Relaxed structures: Al0.4375Ga0.5625As0.9375Sb0.0625/Al0.4375Ga0.5625As on Al0.3125Ga0.6875As(001)

Each layer is strained to the substrate's lattice, and an alloy is one quasirandom cell.

Bulk Al0.4375Ga0.5625As0.9375Sb0.0625, strained in its (001) plane (7 Al, 15 As, 9 Ga and 1 Sb atoms), relaxed in r2SCAN+rVV10:
32
Lattice="7.9988 0 0 0 7.9988 0 0 0 11.4357" pbc="T T T"
Al 4.002 0.001 0.715
Ga 4.001 4.001 0.707
Al 7.997 0.097 0.801
Al 7.997 3.902 0.797
As 2.021 0.018 2.172
As 5.978 0.016 2.174
As 2.02 3.982 2.17
As 5.978 3.982 2.172
Al 2.016 2.001 3.604
Al 5.982 2.001 3.605
Ga 2.001 5.996 3.578
Ga 5.998 5.996 3.578
As 0 2 5.004
As 3.999 1.999 5.006
As 4.001 5.999 5.003
As 7.998 6.001 5.003
Al 0.002 0.001 6.43
Ga 4 0.012 6.412
Ga 0.001 4.002 6.429
Ga 3.999 3.987 6.409
As 2.015 0.017 7.836
As 5.985 0.014 7.834
As 2.016 3.982 7.834
As 5.983 3.984 7.834
Ga 2.084 5.997 9.209
Ga 5.912 5.997 9.211
Al 2.008 2 9.289
Ga 5.992 2 9.289
As 0.003 1.999 10.714
As 3.998 1.998 10.722
As 3.998 6.003 10.714
Sb 7.997 5.999 10.717

Bulk Al0.4375Ga0.5625As, strained in its (001) plane (7 Al, 16 As and 9 Ga atoms), relaxed in r2SCAN+rVV10:
32
Lattice="7.9988 0 0 0 7.9988 0 0 0 11.318" pbc="T T T"
Al 0 4.001 0.706
Ga 4.001 4.001 0.712
Al 0 7.997 0.706
Ga 4.001 7.997 0.712
As 1.998 0.001 2.124
As 6.001 0 2.125
As 1.999 3.999 2.122
As 6.001 3.999 2.123
Al 2.002 2.002 3.538
Ga 5.996 2.001 3.54
Ga 2.002 5.997 3.537
Ga 5.996 5.997 3.538
As 0 6.001 4.949
As 0 1.998 4.95
As 3.999 2 4.953
As 3.999 5.999 4.952
Al 7.998 0 6.365
Ga 4.001 4.001 6.364
Ga 7.997 4.001 6.363
Ga 4.002 7.998 6.365
As 1.999 0.001 7.78
As 6 0.001 7.782
As 2.001 3.999 7.781
As 5.998 3.998 7.782
Al 2 1.999 9.195
Al 5.999 1.998 9.199
Al 1.999 6 9.191
Ga 5.997 5.999 9.195
As 0.001 2 10.611
As 3.999 2.001 10.611
As 0 5.999 10.609
As 3.998 5.998 10.61

A superlattice of the two layers (22 Al, 47 As, 26 Ga and 1 Sb atoms), relaxed in r2SCAN:
96
Lattice="7.9988 0 0 0 7.9988 0 0 0 34.1306" pbc="T T T"
Ga 4.001 4.003 0.738
Al 7.997 4.006 0.726
Al 4.002 7.994 0.746
Al 7.998 7.993 0.73
As 1.993 4 2.151
As 6.006 4.001 2.152
As 1.994 7.997 2.152
As 6.005 7.996 2.154
Al 1.989 2 3.566
Al 6.01 2 3.566
Ga 1.999 5.996 3.578
Ga 6 5.996 3.579
As 3.999 1.999 4.95
As 0 1.999 4.999
As -0.001 6.001 5.005
As 4.001 5.999 4.998
Al 0.002 0.003 6.425
Ga 4 0.024 6.39
Ga 0.001 4.001 6.424
Ga 3.999 3.975 6.386
As 2.019 0.022 7.824
As 5.982 0.018 7.823
As 2.02 3.978 7.824
As 5.979 3.981 7.822
Ga 2.084 5.997 9.197
Ga 5.911 5.997 9.2
Al 2.008 2 9.282
Ga 5.992 2 9.282
As 0.005 1.999 10.709
As 3.998 1.998 10.714
As 3.997 6.003 10.706
Sb 7.997 5.999 10.713
Al 4.001 0.002 12.142
Ga 4 4.001 12.135
Al 7.997 0.1 12.234
Al 7.997 3.9 12.23
As 2.025 0.023 13.603
As 5.973 0.022 13.604
As 2.023 3.977 13.604
As 5.975 3.978 13.605
Al 2.028 1.999 15.046
Al 5.971 1.999 15.047
Ga 2.002 5.999 15.002
Ga 5.996 5.998 15.002
As 0 2.002 16.43
As 4 6 16.432
As 7.997 5.999 16.424
As 3.999 1.999 16.481
Al 0.001 -0.001 17.844
Al 0.001 4.002 17.845
Ga 4 4.012 17.872
Ga 4 7.986 17.874
As 1.993 4.003 19.275
As 6.006 4.005 19.274
As 1.991 7.996 19.277
As 6.008 7.993 19.275
Al 2 2.002 20.689
Ga 5.997 2.001 20.69
Ga 1.997 5.998 20.696
Ga 6.001 5.998 20.698
As 0.001 1.997 22.107
As 3.998 2 22.105
As 0 6.002 22.116
As 3.999 5.999 22.108
Ga 4.002 0 23.525
Al 7.998 0.002 23.528
Ga 4.002 4 23.524
Ga 7.997 3.999 23.524
As 1.999 0.002 24.944
As 6 0.003 24.945
As 2.002 3.998 24.945
As 5.998 3.996 24.946
Al 2.001 1.999 26.361
Al 5.997 1.998 26.367
Al 1.999 6 26.355
Ga 5.996 5.998 26.36
As 0.001 1.999 27.778
As 3.998 2.001 27.779
As 0.002 5.999 27.777
As 3.996 5.998 27.777
Al 0 4 29.192
Ga 4.001 4.001 29.201
Al 0.001 7.997 29.193
Ga 4.001 7.997 29.199
As 1.999 0.003 30.613
As 6.001 0 30.612
As 1.997 3.997 30.612
As 6.002 3.998 30.612
Al 2.004 2.001 32.033
Ga 5.995 2 32.034
Ga 2.003 5.998 32.026
Ga 5.994 5.997 32.028
As 0 6 33.442
As 0.003 1.999 33.45
As 3.997 1.995 33.457
As 3.999 6.002 33.451
